Relaxed structures from a DFT study of Si on N's site in InAl7N8 (Cm)

They can include metastable forms and reference structures, such as a clean host or a free molecule. Learned potentials proposed many of the starting structures, and made any amorphous part.

A periodic cell (Al28In4N31Si, charge +3, atomic moments summing to 1 μB), relaxed in r2SCAN:
64
Lattice="-5.0701 6.3149 5.4776 5.0701 6.3149 -5.4776 -5.1002 6.3149 -5.4806" pbc="T T T"
Al 0.019 10.838 -8.288
N -0.736 9.416 -7.434
Al -2.623 9.462 -7.326
Al -2.623 15.801 -7.326
Si -1.162 12.631 -6.771
N -2.745 12.631 -5.732
In -5.091 6.317 -5.46
Al -0.045 6.316 -5.456
N 1.914 6.317 -5.46
Al -5.091 9.475 -5.464
N -3.157 9.485 -5.479
In 0.02 9.484 -5.492
N 2.118 9.482 -5.49
Al -5.091 15.788 -5.465
N -3.157 15.778 -5.478
In -5.153 12.631 -5.398
Al -2.561 7.887 -4.577
Al 2.532 7.901 -4.563
N -0.707 7.798 -4.514
N -5.758 8.023 -4.482
N -5.681 10.919 -4.455
Al -2.493 11.005 -4.536
N -5.681 14.343 -4.455
Al -2.494 14.257 -4.536
N -5.759 17.24 -4.483
N -0.625 11.14 -4.39
Al -0.114 4.615 -2.809
N 1.795 4.657 -2.81
Al -0.114 8.019 -2.81
N 1.794 7.977 -2.81
Al -5.051 8.11 -2.81
N -3.165 11.052 -2.752
N -3.165 14.211 -2.751
N -3.165 4.735 -2.713
N -3.165 7.899 -2.714
Al -5.067 11.073 -2.705
Al -5.068 14.19 -2.705
Al -0.002 11.054 -2.631
Al 1.621 6.317 -2.062
N -0.477 6.317 -1.982
N -5.807 9.532 -1.955
N -0.7 12.632 -1.935
Al -2.506 3.132 -1.824
N -0.609 3.148 -1.79
Al -2.555 6.317 -1.835
Al -2.505 9.501 -1.823
N -0.609 9.486 -1.791
Al -7.577 12.632 -1.834
N -5.659 12.631 -1.826
Al -2.584 12.631 -1.83
In -5.049 9.465 -0.013
N -2.952 9.466 -0.012
N -8.066 12.632 -0.017
N -2.964 6.316 0.065
Al -4.758 6.317 0.548
Al -2.538 11.047 0.915
Al -7.631 11.062 0.901
Al -2.455 4.674 0.982
Al -2.455 7.959 0.982
N -5.777 11.151 0.965
N -5.695 7.809 1.088
N -3.164 4.765 2.749
N -3.165 7.868 2.749
Al -5.072 7.895 2.847

A periodic cell (Al28In4N31Si, atomic moments summing to 0.5 μB), relaxed in r2SCAN:
64
Lattice="-5.0701 6.3149 5.4776 5.0701 6.3149 -5.4776 -5.1002 6.3149 -5.4806" pbc="T T T"
Al 0.041 10.742 -8.337
N -0.742 9.341 -7.449
Al -2.832 12.63 -7.39
Al -2.615 9.476 -7.318
Al -2.615 15.785 -7.317
Si -0.528 12.63 -7.227
N -2.977 6.315 -5.464
Al -0.017 6.315 -5.455
Al -5.082 9.524 -5.485
N -3.14 9.498 -5.467
In -0.007 9.549 -5.508
N 2.103 9.499 -5.476
N -3.02 12.63 -5.494
Al -5.082 15.736 -5.485
N -3.141 15.763 -5.467
In -5.084 6.316 -5.382
N 1.937 6.315 -5.442
Al -2.509 7.907 -4.567
N -0.652 7.805 -4.525
Al 2.526 7.917 -4.537
N -5.762 8.087 -4.543
N -5.699 10.945 -4.456
Al -2.532 11.073 -4.52
Al -2.532 14.187 -4.52
N -5.699 14.315 -4.456
N -5.762 17.174 -4.543
N -0.664 11.14 -4.337
Al -5.03 8.204 -2.859
N -3.129 4.657 -2.762
Al -0.086 4.729 -2.773
N 1.81 4.701 -2.762
Al -0.086 7.902 -2.773
N 1.81 7.93 -2.762
N -3.129 7.974 -2.761
Al -5.069 11.108 -2.716
N -3.165 11.056 -2.701
Al -5.069 14.153 -2.716
N -3.166 14.205 -2.701
Al 0 11.05 -2.628
N -0.75 6.315 -2.006
N -5.812 9.604 -1.972
N -0.677 12.63 -1.884
Al -2.478 3.134 -1.815
N -0.58 3.179 -1.8
Al -2.68 6.315 -1.827
Al -2.477 9.496 -1.815
N -0.58 9.451 -1.8
Al -7.582 12.63 -1.814
N -5.663 12.63 -1.809
Al -2.561 12.63 -1.802
In -0.057 6.315 -0.038
In -5.077 9.396 -0.03
N -2.968 9.446 0.002
N -3.006 6.315 0.13
Al -4.907 6.315 0.395
Al -7.58 11.039 0.91
Al -2.544 11.029 0.94
Al -2.471 4.709 0.997
Al -2.471 7.922 0.997
N -5.722 11.141 0.953
N -5.734 7.805 1.141
N -3.165 4.757 2.783
N -3.165 7.874 2.784
Al -5.07 7.896 2.85

A periodic cell (Al28In4N31Si, charge +2, atomic moments summing to 0.5 μB), relaxed in r2SCAN:
64
Lattice="-5.0701 6.3149 5.4776 5.0701 6.3149 -5.4776 -5.1002 6.3149 -5.4806" pbc="T T T"
In -0.035 12.63 -10.917
Al -0.005 10.844 -8.298
N -0.744 9.414 -7.435
Al -2.631 9.461 -7.326
Al -2.631 15.798 -7.326
Si -1.066 12.63 -6.856
N -2.725 12.63 -5.723
Al -0.049 6.315 -5.454
N 1.913 6.315 -5.455
Al -5.095 9.495 -5.467
N -3.158 9.491 -5.475
In 0.009 9.501 -5.484
N 2.109 9.497 -5.492
In -5.104 12.629 -5.451
Al -5.096 15.764 -5.467
N -3.159 15.769 -5.474
Al -2.565 7.887 -4.571
Al 2.524 7.918 -4.571
N -0.712 7.796 -4.519
N -5.766 8.044 -4.503
N -5.685 10.942 -4.46
Al -2.476 11.014 -4.531
Al -2.476 14.245 -4.531
N -5.685 14.317 -4.46
N -5.766 17.215 -4.503
N -0.624 11.117 -4.338
Al -0.122 4.64 -2.802
N 1.765 4.63 -2.832
Al -0.122 7.99 -2.802
N 1.765 7.999 -2.832
Al -5.075 8.1 -2.821
N -3.184 4.732 -2.719
N -3.185 7.898 -2.719
Al -5.076 11.075 -2.709
N -3.174 11.051 -2.744
Al -5.076 14.184 -2.709
N -3.174 14.209 -2.744
Al 0.002 11.048 -2.617
Al 1.81 6.315 -2.113
N -0.549 6.315 -1.995
N -5.814 9.53 -1.957
N -0.701 12.63 -1.915
Al -2.511 3.138 -1.825
N -0.615 3.159 -1.784
Al -2.58 6.315 -1.816
Al -2.512 9.492 -1.825
N -0.615 9.47 -1.783
Al -7.582 12.63 -1.825
N -5.663 12.63 -1.819
Al -2.585 12.63 -1.828
In -5.062 9.444 -0.006
N -2.961 9.447 -0.014
N -8.078 12.63 -0.008
N -2.988 6.315 0.085
Al -4.836 6.315 0.468
Al -2.546 11.027 0.907
Al -7.635 11.058 0.906
Al -2.467 4.7 0.985
Al -2.467 7.929 0.985
N -5.782 11.148 0.958
N -5.694 7.827 1.14
N -3.159 4.764 2.768
N -3.159 7.866 2.768
Al -5.068 7.896 2.861

A periodic cell (Al28In4N31Si, charge +5), relaxed in r2SCAN:
64
Lattice="-5.0701 6.3149 5.4776 5.0701 6.3149 -5.4776 -5.1002 6.3149 -5.4806" pbc="T T T"
Al 0.01 10.826 -8.346
N -0.782 9.432 -7.471
Al -2.855 12.631 -7.466
Al -2.665 9.446 -7.374
Al -2.664 15.815 -7.375
Si -1.014 12.632 -5.67
Al -0.044 6.317 -5.477
N -3.169 9.435 -5.523
In 0.005 9.492 -5.53
N 2.1 9.466 -5.512
N -2.847 12.632 -5.542
N -3.169 15.828 -5.524
Al -2.547 7.866 -4.575
Al 2.515 7.883 -4.598
N -0.665 11.29 -4.551
N -0.683 7.811 -4.519
N -5.778 7.995 -4.528
N -5.622 10.914 -4.491
Al -2.669 10.949 -4.523
N -5.621 14.348 -4.49
Al -2.667 14.315 -4.524
N -5.778 17.268 -4.529
Al -5.059 8.123 -2.87
N 1.863 4.716 -2.788
Al -0.06 4.753 -2.793
Al -0.061 7.88 -2.792
N 1.863 7.916 -2.787
N -3.219 4.742 -2.739
N -3.219 7.892 -2.737
N -3.159 11.022 -2.731
Al -0.182 10.958 -2.664
Al -5.074 11.065 -2.728
Al -5.073 14.198 -2.727
N -3.159 14.243 -2.732
N -0.698 12.632 -2.053
N -0.694 6.316 -2.007
N -5.851 9.516 -1.993
N -5.674 12.631 -1.859
Al -2.536 3.19 -1.838
N -0.626 3.219 -1.832
Al -2.619 6.316 -1.829
Al -2.535 9.444 -1.839
N -0.625 9.417 -1.833
Al -7.564 12.632 -1.834
Al -2.617 12.633 -1.85
In -5.066 9.457 -0.053
N -8.058 12.631 -0.051
Al 0.005 3.137 -0.018
In -0.064 6.314 -0.044
N -2.969 9.481 -0.035
Al 0.005 9.495 -0.018
N -3.163 12.631 -0.022
N -2.931 6.317 0.08
Al -2.367 4.636 0.864
N -5.732 7.658 0.928
Al -2.366 7.997 0.864
Al -7.616 11.081 0.902
Al -2.555 11.065 0.88
N -5.752 11.137 0.957
Al -4.168 6.315 1.452
N -3.289 4.849 2.597
N -3.291 7.783 2.595
Al -5.253 7.992 2.817
In -5.05 6.319 5.426

A periodic cell (Al28In4N31Si, charge +4, atomic moments summing to 0.5 μB), relaxed in r2SCAN:
64
Lattice="-5.0701 6.3149 5.4776 5.0701 6.3149 -5.4776 -5.1002 6.3149 -5.4806" pbc="T T T"
Al -0.075 10.962 -8.35
Al -2.64 12.627 -7.557
N -0.784 9.471 -7.49
Al -2.664 9.458 -7.38
Al -2.663 15.797 -7.378
N -2.786 12.628 -5.573
Si -0.933 12.638 -5.612
N -3.166 9.444 -5.525
In -0.016 9.51 -5.536
N 2.08 9.482 -5.515
N -3.166 15.816 -5.524
Al -2.563 7.867 -4.567
Al 2.507 7.893 -4.613
N -5.79 8.027 -4.585
N -5.791 17.23 -4.588
N -0.692 7.81 -4.53
N -5.619 10.937 -4.5
Al -2.647 10.955 -4.52
N -0.671 11.265 -4.478
N -5.617 14.322 -4.501
Al -2.652 14.304 -4.519
Al -5.144 7.981 -2.868
N 1.849 4.712 -2.802
Al -0.06 4.769 -2.799
Al -0.06 7.86 -2.799
N 1.851 7.915 -2.801
N -3.257 4.753 -2.745
N -3.258 7.876 -2.746
Al -5.08 11.04 -2.732
N -3.168 11.015 -2.73
Al -5.08 14.218 -2.732
N -3.168 14.244 -2.729
Al -0.186 10.939 -2.634
N -0.733 6.314 -2.013
N -5.854 9.473 -2.011
N -0.695 12.629 -2.044
N -5.675 12.63 -1.864
Al -2.623 12.629 -1.856
Al -2.563 3.211 -1.845
N -0.642 3.242 -1.83
Al -2.647 6.315 -1.82
Al -2.561 9.418 -1.848
N -0.641 9.388 -1.832
Al -7.561 12.63 -1.821
In 0.008 6.314 -0.085
In -5.084 9.437 -0.058
Al 0.008 3.16 -0.021
N -2.99 9.462 -0.04
Al 0.008 9.469 -0.024
N -8.071 12.631 -0.045
Al -5.122 12.629 -0.006
N -3.171 12.629 -0.029
N -2.941 6.315 0.105
Al -2.366 4.646 0.865
Al -2.364 7.984 0.863
Al -7.635 11.08 0.91
N -5.764 11.134 0.949
Al -2.564 11.05 0.864
N -5.745 7.688 1.007
Al -4.162 6.315 1.501
N -3.286 4.845 2.618
N -3.284 7.783 2.616
Al -5.257 8.006 2.844
In -5.069 6.315 5.441

A periodic cell (Al28In4N31Si, charge -1), relaxed in r2SCAN:
64
Lattice="-5.0701 6.3149 5.4776 5.0701 6.3149 -5.4776 -5.1002 6.3149 -5.4806" pbc="T T T"
Al -0.028 11.062 -8.22
N -0.724 9.469 -7.507
Al -2.586 9.494 -7.364
Al -2.498 12.66 -7.307
Al -2.617 15.762 -7.3
N -0.575 12.58 -7.173
Al -4.986 9.667 -5.599
In -0.124 9.488 -5.53
N 1.974 9.499 -5.503
N -3.061 9.559 -5.515
In -5.052 12.677 -5.498
N -2.957 12.652 -5.462
Al -0.013 12.607 -5.371
Al -5.11 15.758 -5.438
N -3.164 15.776 -5.438
N -0.719 7.793 -4.47
Al -2.672 7.896 -4.524
Al 2.206 7.853 -4.546
Si -5.741 7.953 -4.476
N -5.747 11.013 -4.503
Al -2.516 11.087 -4.514
Al -2.52 14.214 -4.514
N -5.756 14.311 -4.473
N -5.755 17.183 -4.476
N -0.661 11.149 -4.442
Al 0.004 4.801 -2.758
N -3.192 4.733 -2.718
N 1.919 4.789 -2.732
Al -0.109 7.885 -2.706
N 1.779 7.875 -2.656
Al -5.104 11.003 -2.748
N -3.193 11.02 -2.725
Al -0.001 11.036 -2.738
Al -5.085 14.222 -2.748
N -3.173 14.229 -2.716
N -3.077 7.913 -2.607
Al -4.967 7.88 -2.45
N -0.741 12.582 -2.04
N -0.579 3.228 -1.904
N -0.716 6.302 -1.945
N -5.79 9.49 -1.862
Al -7.561 12.619 -1.875
N -5.668 12.631 -1.882
Al -2.51 3.167 -1.816
Al -2.577 6.288 -1.791
Al -2.479 9.501 -1.791
N -0.581 9.489 -1.795
Al -2.624 12.622 -1.821
In 0.127 12.44 -0.137
N -2.952 9.479 0.03
N -7.923 12.58 -0.043
Al -5.236 12.617 -0.007
N -3.309 12.57 -0.023
N -3.144 6.309 0.052
In -5.048 9.502 0.072
Al -2.53 4.703 0.937
Al -2.52 11.087 0.933
N -5.72 7.787 1.031
Al -2.526 7.892 0.957
Al -7.603 11.032 0.964
N -5.755 11.173 1.027
N -3.154 4.729 2.754
Al -5.098 7.878 2.788
N -3.176 7.879 2.766

A periodic cell (Al28In4N31Si, charge +1), relaxed in r2SCAN:
64
Lattice="-5.0701 6.3149 5.4776 5.0701 6.3149 -5.4776 -5.1002 6.3149 -5.4806" pbc="T T T"
Al 0.004 11.065 -8.232
N -0.685 9.463 -7.564
Al -2.521 9.47 -7.443
Al -2.517 12.629 -7.286
Al -2.629 15.746 -7.259
N -0.574 12.572 -7.205
In -0.156 9.516 -5.563
N -2.958 6.341 -5.488
N -2.953 9.508 -5.542
N 1.938 9.48 -5.549
In -5.092 12.55 -5.441
N -2.997 12.597 -5.445
Al 0.005 12.585 -5.388
Al -5.101 15.825 -5.435
N -3.171 15.785 -5.422
N -0.601 7.783 -4.46
Al -2.515 7.883 -4.501
Al 2.078 7.875 -4.523
N -5.746 10.546 -4.478
Al -2.491 11.071 -4.493
Al -2.543 14.199 -4.532
N -5.728 14.284 -4.497
N -5.717 17.383 -4.507
N -0.638 11.158 -4.408
Si -5.92 8.565 -4.249
Al 0.002 4.806 -2.808
Al -5.059 14.197 -2.763
N -3.175 4.731 -2.728
N 1.92 4.766 -2.741
Al -5.07 10.954 -2.671
N -3.177 11.004 -2.714
Al 0.013 11.05 -2.679
N -3.163 14.203 -2.73
N 1.786 7.847 -2.615
N -3.038 7.89 -2.623
Al -0.087 7.875 -2.644
Al -4.907 7.854 -2.397
N -0.578 3.197 -2.008
N -0.71 12.621 -1.97
Al -2.521 3.151 -1.858
N -0.694 6.262 -1.907
Al -7.59 12.613 -1.852
N -5.674 12.603 -1.894
Al -2.549 6.254 -1.792
N -5.783 9.459 -1.82
Al -2.455 9.488 -1.777
N -0.571 9.492 -1.778
Al -2.595 12.622 -1.832
Al 0.32 3.229 -0.403
In 0.011 0.223 -0.013
N -2.925 9.472 0.045
Al -5.167 12.61 -0.029
N -3.236 12.587 -0.016
N -3.101 6.27 0.056
In -5.033 9.499 0.113
Al -2.606 4.636 0.944
Al -2.504 7.87 0.948
Al -7.644 11.065 0.941
Al -2.503 11.091 0.93
N -5.733 7.754 0.977
N -5.777 11.202 0.983
Al -5.091 7.843 2.703
N -3.169 7.864 2.744
N -3.138 4.711 2.769

A periodic cell (Al28In4N31Si, charge +3), relaxed in r2SCAN:
64
Lattice="-5.0701 6.3149 5.4776 5.0701 6.3149 -5.4776 -5.1002 6.3149 -5.4806" pbc="T T T"
Al -0.023 11.087 -8.229
N -0.58 9.48 -7.485
Al 2.393 9.484 -7.449
Al -2.403 9.633 -7.407
Al -2.531 12.624 -7.26
Al -2.622 15.77 -7.268
N -0.616 12.587 -7.222
Si -3.773 8.112 -6.096
N -3.031 6.565 -5.47
N -2.699 9.35 -5.473
N 2.224 9.406 -5.472
In -0.051 9.553 -5.486
In -5.112 12.555 -5.445
N -3.004 12.574 -5.444
Al -0.053 12.624 -5.378
Al -5.151 15.806 -5.408
N -3.201 15.808 -5.432
In 4.53 6.635 -5.14
Al 1.992 7.808 -4.466
N -5.809 10.832 -4.471
Al -2.512 11.033 -4.483
Al -2.586 14.186 -4.539
N -5.809 14.291 -4.455
N -5.796 17.279 -4.461
N -0.344 7.763 -4.413
N -0.634 11.176 -4.364
Al -2.209 7.847 -4.277
Al -0.097 4.791 -2.762
Al -5.1 10.951 -2.755
Al -5.099 14.175 -2.751
N -3.236 4.797 -2.738
N 1.863 4.773 -2.716
N -3.16 7.901 -2.665
N -3.202 10.984 -2.717
N -3.225 14.172 -2.746
Al -5.08 7.836 -2.615
Al 0.01 7.887 -2.556
N 1.889 7.865 -2.612
Al -0.045 11.094 -2.589
N -0.809 3.235 -1.997
N -5.812 9.41 -1.982
N -0.75 6.323 -1.92
Al -2.646 12.593 -1.854
Al -2.619 6.297 -1.753
Al -2.527 9.476 -1.758
N -0.618 9.472 -1.758
Al -7.546 12.537 -1.828
N -5.678 12.583 -1.847
N -0.762 12.652 -1.817
Al -0.756 3.074 -0.134
In -5.159 9.48 0.019
N -3.201 12.543 -0.006
Al -5.106 12.563 -0.031
N -3.184 6.295 0.1
N -3.042 9.438 0.063
Al -7.723 11.102 0.942
Al -2.591 4.739 1.028
N -5.775 7.773 1.022
Al -2.568 7.879 0.956
Al -2.582 11.004 0.957
N -5.846 11.212 0.964
N -3.196 4.737 2.825
Al -5.286 7.897 2.783
N -3.245 7.936 3.036

A periodic cell (Al28In4N31Si, atomic moments summing to 0.6 μB), relaxed in r2SCAN:
64
Lattice="-5.0701 6.3149 5.4776 5.0701 6.3149 -5.4776 -5.1002 6.3149 -5.4806" pbc="T T T"
Al -0.017 11.068 -8.225
N -0.718 9.474 -7.534
Al -2.574 9.49 -7.392
Al -2.506 12.657 -7.305
Al -2.618 15.764 -7.3
N -0.573 12.576 -7.186
In -0.125 9.516 -5.557
N -3.041 9.535 -5.523
N 1.976 9.494 -5.516
In -5.069 12.65 -5.482
N -2.971 12.643 -5.466
Al -0.008 12.609 -5.381
Al -5.106 15.789 -5.447
N -3.166 15.79 -5.445
N -0.649 7.799 -4.479
Al 2.09 7.849 -4.545
Al -2.582 7.906 -4.521
N -5.735 10.909 -4.517
Al -2.515 11.089 -4.518
Al -2.529 14.216 -4.531
N -5.748 14.324 -4.489
N -5.738 17.277 -4.498
Si -5.845 8.012 -4.418
N -0.66 11.16 -4.444
Al 0.004 4.807 -2.776
Al -5.076 14.223 -2.762
N -3.186 4.736 -2.727
N 1.92 4.787 -2.743
Al -0.103 7.89 -2.684
Al -5.093 10.994 -2.748
N -3.188 11.019 -2.734
Al 0.003 11.042 -2.741
N -3.17 14.229 -2.728
N -3.059 7.912 -2.631
N 1.775 7.875 -2.642
Al -4.935 7.868 -2.42
N -0.735 12.604 -2.04
N -0.573 3.218 -1.929
N -0.71 6.297 -1.942
N -5.783 9.479 -1.88
Al -7.561 12.626 -1.885
N -5.67 12.627 -1.898
Al -2.51 3.165 -1.833
Al -2.565 6.281 -1.795
Al -2.471 9.508 -1.797
N -0.579 9.503 -1.797
Al -2.625 12.625 -1.839
Al 0.168 3.315 -0.198
N -3.131 6.304 0.046
N -2.944 9.482 0.024
N -7.943 12.619 -0.034
Al -5.217 12.611 -0.03
N -3.297 12.564 -0.039
In -5.044 9.51 0.064
Al -2.536 4.69 0.932
Al -2.521 7.894 0.945
Al -2.522 11.092 0.923
N -5.725 7.79 1
Al -7.61 11.041 0.956
N -5.762 11.184 1.008
Al -5.095 7.882 2.741
N -3.15 4.733 2.752
N -3.175 7.88 2.751
In -4.937 6.221 5.314

A periodic cell (Al28In4N31Si, charge +2, atomic moments summing to 0.5 μB), relaxed in r2SCAN:
64
Lattice="-5.0701 6.3149 5.4776 5.0701 6.3149 -5.4776 -5.1002 6.3149 -5.4806" pbc="T T T"
Al 0.003 11.022 -8.236
N -0.693 9.448 -7.543
Al -2.533 9.461 -7.429
Al -2.531 12.6 -7.282
Al -2.702 15.733 -7.29
N -0.58 12.53 -7.201
In -0.148 9.539 -5.554
N 1.951 9.494 -5.551
N 1.872 6.307 -5.47
N -2.973 6.352 -5.476
N -2.968 9.503 -5.52
In -5.085 12.595 -5.468
In -5.118 6.615 -5.378
N -2.994 12.595 -5.443
Al -0.003 12.586 -5.374
Al -5.098 15.836 -5.436
N -3.152 15.786 -5.446
N -0.565 7.783 -4.467
Al -2.474 7.882 -4.524
Al 2.037 7.909 -4.484
N -5.745 10.639 -4.481
Al -2.491 11.075 -4.486
Al -2.546 14.198 -4.533
N -5.735 14.305 -4.497
N -5.72 17.382 -4.505
N -0.639 11.171 -4.38
Si -6.032 8.802 -4
Al 0.007 4.77 -2.82
Al -5.063 14.197 -2.76
N -3.172 4.72 -2.741
N 1.917 4.748 -2.744
N -3.009 7.877 -2.652
Al -5.039 11.028 -2.703
N -3.164 11.022 -2.699
N -3.164 14.203 -2.733
N 1.76 7.815 -2.588
Al -0.103 7.864 -2.641
Al 0.006 11.079 -2.645
Al -4.821 7.704 -2.405
N -5.79 9.36 -2.087
N -0.574 3.182 -1.959
Al -2.52 3.146 -1.859
N -0.692 6.237 -1.929
N -5.676 12.599 -1.876
N -0.687 12.663 -1.9
Al -2.529 6.224 -1.796
Al -2.445 9.496 -1.786
N -0.565 9.492 -1.778
Al -7.605 12.623 -1.841
Al -2.574 12.646 -1.812
Al 0.299 3.242 -0.337
N -3.115 6.289 0.038
In -5.065 9.475 0.005
N -2.957 9.479 0.017
Al -5.135 12.61 -0.028
Al -2.631 4.677 0.937
Al -2.514 7.885 0.941
Al -7.643 11.066 0.927
Al -2.507 11.088 0.93
N -5.761 11.168 0.94
N -5.732 7.773 0.967
Al -5.08 7.86 2.709
N -3.166 7.865 2.737
N -3.144 4.72 2.772

A periodic cell (Al28In4N31Si, charge +5), relaxed in r2SCAN:
64
Lattice="-5.0701 6.3149 5.4776 5.0701 6.3149 -5.4776 -5.1002 6.3149 -5.4806" pbc="T T T"
Al -0.089 11.029 -8.202
N -0.8 9.476 -7.451
Al -2.672 9.471 -7.371
Al 2.486 9.441 -7.322
Al -2.542 12.609 -7.293
N -0.612 12.607 -7.267
Al -2.611 15.818 -7.312
N -3.304 9.485 -5.471
In -0.133 9.544 -5.508
N 2.079 9.45 -5.459
N -3.064 12.613 -5.497
N -3.237 15.762 -5.501
In 4.638 6.575 -5.356
Al -0.107 12.641 -5.382
N -2.934 6.509 -5.307
Si -3.481 8.011 -4.632
N -0.188 7.715 -4.453
Al 1.834 7.86 -4.523
N -5.835 10.958 -4.504
Al -2.605 11.092 -4.506
Al -2.62 14.199 -4.546
N -5.826 14.36 -4.499
N -5.748 17.331 -4.483
N -0.737 11.172 -4.415
Al -1.553 6.651 -3.865
N -3.166 7.887 -2.892
Al -0.036 4.739 -2.755
Al -5.136 11.046 -2.778
Al -5.155 14.237 -2.761
N -3.241 4.727 -2.723
N 1.847 4.764 -2.743
N 1.967 7.883 -2.66
N -3.237 11.039 -2.74
Al -0.034 11.112 -2.67
N -3.251 14.225 -2.74
Al -5.162 7.87 -2.573
Al 0.102 8.001 -2.565
N -0.862 6.381 -2.087
N -5.798 9.474 -2.008
N -0.668 3.192 -1.895
N -5.71 12.628 -1.869
Al -2.607 12.639 -1.917
N -0.723 12.68 -1.915
Al -2.521 9.536 -1.844
N -0.627 9.514 -1.808
Al -7.625 12.679 -1.83
Al -2.769 6.22 -1.684
Al -4.959 12.547 -0.184
Al -0.169 3.342 -0.136
In -0.069 6.364 -0.019
In -5.151 9.497 0.005
N -3.04 9.466 -0.029
Al -0.08 9.512 0.02
N -3.069 12.573 -0.035
N -3.238 6.313 0.083
Al -7.852 10.938 0.92
Al -2.542 11 0.941
Al -2.615 4.727 1.003
N -5.813 7.818 1.004
Al -2.6 7.906 0.961
N -5.892 11.298 0.977
Al -5.128 7.89 2.731
N -3.199 4.779 2.822
N -3.228 7.892 2.771

A periodic cell (Al28In4N31Si, charge +4, atomic moments summing to 0.5 μB), relaxed in r2SCAN:
64
Lattice="-5.0701 6.3149 5.4776 5.0701 6.3149 -5.4776 -5.1002 6.3149 -5.4806" pbc="T T T"
Al -0.085 11.028 -8.207
N -0.773 9.47 -7.457
Al -2.639 9.482 -7.381
Al 2.49 9.446 -7.304
Al -2.541 12.61 -7.288
Al -2.621 15.817 -7.307
N -0.61 12.597 -7.247
N 2.05 9.449 -5.456
N -3.177 9.541 -5.503
In -0.141 9.538 -5.491
N -3.058 12.623 -5.489
N -3.239 15.765 -5.495
Al -0.095 12.645 -5.378
N -2.911 6.516 -5.312
In 4.509 6.661 -5.263
Si -3.489 8.047 -4.689
Al 1.922 7.835 -4.509
N -5.823 10.936 -4.516
Al -2.571 11.105 -4.508
Al -2.615 14.206 -4.54
N -5.821 14.348 -4.502
N -5.744 17.321 -4.488
N -0.188 7.709 -4.448
N -0.71 11.19 -4.393
Al -1.579 6.672 -3.867
N -3.175 7.877 -2.915
Al -0.043 4.739 -2.757
N 1.85 4.765 -2.754
Al -5.137 11.034 -2.785
N -3.236 11.03 -2.752
Al -5.146 14.232 -2.763
N -3.238 4.729 -2.723
Al -5.245 7.844 -2.679
N -3.241 14.224 -2.736
N 1.935 7.883 -2.625
Al 0.089 8.004 -2.576
Al -0.035 11.128 -2.64
N -0.87 6.379 -2.088
N -5.808 9.46 -2.022
N -0.655 3.194 -1.872
Al -2.536 9.513 -1.862
N -5.714 12.622 -1.881
Al -2.616 12.626 -1.914
N -0.729 12.692 -1.866
N -0.638 9.515 -1.807
Al -7.629 12.681 -1.814
Al -2.79 6.239 -1.695
Al -4.984 12.552 -0.181
Al -0.082 3.317 -0.121
N -3.123 12.529 -0.059
In -0.068 6.35 -0.029
N -3.043 9.447 -0.037
In -5.158 9.492 -0.012
Al -0.085 9.513 0.02
N -3.227 6.309 0.084
Al -7.871 10.958 0.911
Al -2.544 10.988 0.925
Al -2.611 4.711 0.998
N -5.806 7.819 1.018
Al -2.597 7.899 0.963
N -5.902 11.292 0.984
N -3.197 4.783 2.826
Al -5.128 7.889 2.754
N -3.223 7.897 2.774

A periodic cell (Al28In4N31Si, charge +5), relaxed in r2SCAN:
64
Lattice="-5.0701 6.3149 5.4776 5.0701 6.3149 -5.4776 -5.1002 6.3149 -5.4806" pbc="T T T"
Al -0.03 11.017 -8.151
N -0.727 9.452 -7.392
Al -2.611 9.431 -7.28
N -0.591 12.617 -7.257
Al -2.611 15.803 -7.28
Al -2.491 12.617 -7.245
N -3.24 9.363 -5.47
In -5.12 12.615 -5.452
N -3.241 15.87 -5.47
In -5.042 6.3 -5.438
N -2.881 6.302 -5.448
Al -0.687 6.301 -5.415
In -0.019 9.464 -5.44
N 2.084 9.473 -5.423
N -2.943 12.617 -5.303
Al -2.739 10.847 -4.605
Al -2.742 14.386 -4.607
N -0.712 7.817 -4.405
Al -2.598 7.905 -4.439
N -5.744 7.966 -4.44
Al 2.602 8.058 -4.366
N -5.72 10.916 -4.417
N -0.767 11.193 -4.383
N -5.718 14.316 -4.418
N -5.744 17.265 -4.439
Al -1.672 12.618 -3.595
N -3.203 4.677 -2.66
N 1.9 4.748 -2.652
Al -0.025 4.758 -2.679
Al -0.026 7.845 -2.678
Al -5.1 7.9 -2.675
N -3.203 7.927 -2.661
N 1.899 7.856 -2.651
Al -5.127 11.041 -2.667
Al -5.128 14.191 -2.667
Al 0.026 10.942 -2.646
N -3.122 11.177 -2.639
N -3.122 14.056 -2.639
N -0.713 6.301 -1.919
N -5.797 9.466 -1.915
Al -7.638 12.617 -1.867
N -0.834 12.616 -1.929
Al -2.493 3.151 -1.765
N -0.599 3.166 -1.771
Al -2.596 6.302 -1.804
N -0.599 9.437 -1.771
Al -2.493 9.453 -1.766
N -5.717 12.616 -1.8
Si -2.732 12.614 -1.478
Al -5.019 6.302 -0.018
In -5.09 9.454 0.036
Al -0.071 3.133 0.055
N -3.132 6.302 0.054
N -2.985 9.446 0.054
Al -0.072 9.47 0.054
Al -2.508 4.744 0.983
Al -2.508 7.86 0.983
Al -7.669 11.013 1.039
N -5.835 7.727 1.095
Al -2.468 10.861 1.111
N -5.783 11.101 1.073
N -3.187 4.74 2.776
N -3.187 7.865 2.776
Al -5.043 7.976 2.832
